Relaxed surfaces of CuAgAl2O4 (R-3m)

Miller indices refer to the conventional cell with roughly a = 2.9 Å, c = 35.2 Å. A slab's termination, or an adsorbate's site, needn't be the most stable one. Unless it was free, the lattice is the bulk crystal's, which may come from another functional.

A (10-14) slab (5 Ag, 10 Al, 5 Cu and 20 O atoms), relaxed in r2SCAN+rVV10:
40
Lattice="2.8545 0 0 0 12.2079 0 0 0 25.0577" pbc="T T F"
O 0 0.378 7.299
O 0 6.755 7.273
Ag 0 4.685 7.65
Cu 0 10.815 7.818
Al 1.427 1.338 7.879
Al 1.427 7.708 7.869
O 0 2.631 8.214
O 0 8.996 8.232
O 1.427 1.085 9.7
O 1.427 7.438 9.689
Al 0 2.253 10.149
Ag 1.427 5.388 10.117
Al 0 8.599 10.154
Cu 1.427 11.51 10.191
O 1.427 3.377 10.66
O 1.427 9.732 10.668
O 0 1.783 12.01
O 0 8.141 12.013
Cu 0 0 12.529
Al 1.427 2.929 12.526
Ag 0 6.104 12.529
Al 1.427 9.279 12.532
O 0 4.067 13.045
O 0 10.425 13.048
O 1.427 2.476 14.39
O 1.427 8.83 14.398
Cu 1.427 0.698 14.866
Al 0 3.609 14.903
Ag 1.427 6.82 14.941
Al 0 9.955 14.909
O 1.427 4.77 15.369
O 1.427 11.123 15.358
O 0 3.212 16.826
O 0 9.577 16.843
Cu 0 1.393 17.24
Al 1.427 4.5 17.189
Al 1.427 10.87 17.179
Ag 0 7.523 17.407
O 0 5.453 17.785
O 0 11.83 17.759

A (10-17) slab (10 Ag, 20 Al, 10 Cu and 40 O atoms), relaxed in r2SCAN+rVV10:
80
Lattice="2.8545 0 0 0 26.1871 0 0 0 25.4964" pbc="T T F"
Ag 0 15.778 7.121
O 0 11.397 7.555
O 1.427 24.581 7.587
Al 1.427 12.459 7.964
Al 0 25.715 7.992
O 0 13.756 8.057
O 1.427 0.743 8.152
Cu 0 9.771 8.383
Cu 1.427 22.948 8.351
O 0 5.733 8.514
O 1.427 18.872 8.458
Al 0 19.904 8.91
Al 1.427 6.74 8.967
O 0 8.084 9.123
O 1.427 21.223 9.054
Ag 0 3.754 9.231
Ag 1.427 16.935 9.275
O 1.427 12.555 9.805
O 0 25.674 9.868
Al 1.427 0.754 9.997
Al 0 13.81 9.987
O 1.427 15.033 10.267
O 0 1.957 10.351
Cu 1.427 10.9 10.617
Cu 0 24.017 10.6
O 0 19.905 10.743
O 1.427 6.793 10.812
Al 1.427 21.133 11.03
Al 0 8.013 11.073
O 0 22.333 11.319
O 1.427 9.228 11.382
Ag 1.427 4.838 11.593
Ag 0 18.002 11.634
O 0 13.678 11.904
O 1.427 0.589 11.966
Al 0 1.801 12.233
Al 1.427 14.904 12.194
O 0 16.108 12.513
O 1.427 3.008 12.586
Cu 0 12.004 12.748
Cu 1.427 25.098 12.748
O 1.427 21.001 12.91
O 0 7.901 12.984
Al 1.427 9.105 13.302
Al 0 22.208 13.263
O 1.427 23.42 13.531
O 0 10.331 13.593
Ag 0 6.007 13.862
Ag 1.427 19.171 13.903
O 1.427 14.781 14.114
O 0 1.676 14.178
Al 0 15.996 14.423
Al 1.427 2.876 14.466
O 1.427 17.216 14.684
O 0 4.104 14.753
Cu 1.427 13.109 14.879
Cu 0 26.179 14.897
O 0 22.052 15.145
O 1.427 8.976 15.23
Al 0 10.199 15.509
Al 1.427 23.255 15.499
O 0 24.522 15.629
O 1.427 11.454 15.691
Ag 1.427 7.074 16.222
Ag 0 20.255 16.265
O 1.427 2.786 16.443
O 0 15.925 16.373
Al 1.427 17.269 16.529
Al 0 4.105 16.587
O 1.427 5.137 17.038
O 0 18.276 16.982
Cu 1.427 1.061 17.145
Cu 0 14.238 17.113
O 1.427 23.266 17.344
O 0 10.253 17.44
Al 1.427 11.55 17.532
Al 0 24.481 17.505
O 0 12.612 17.941
O 1.427 25.615 17.909
Ag 0 8.231 18.376
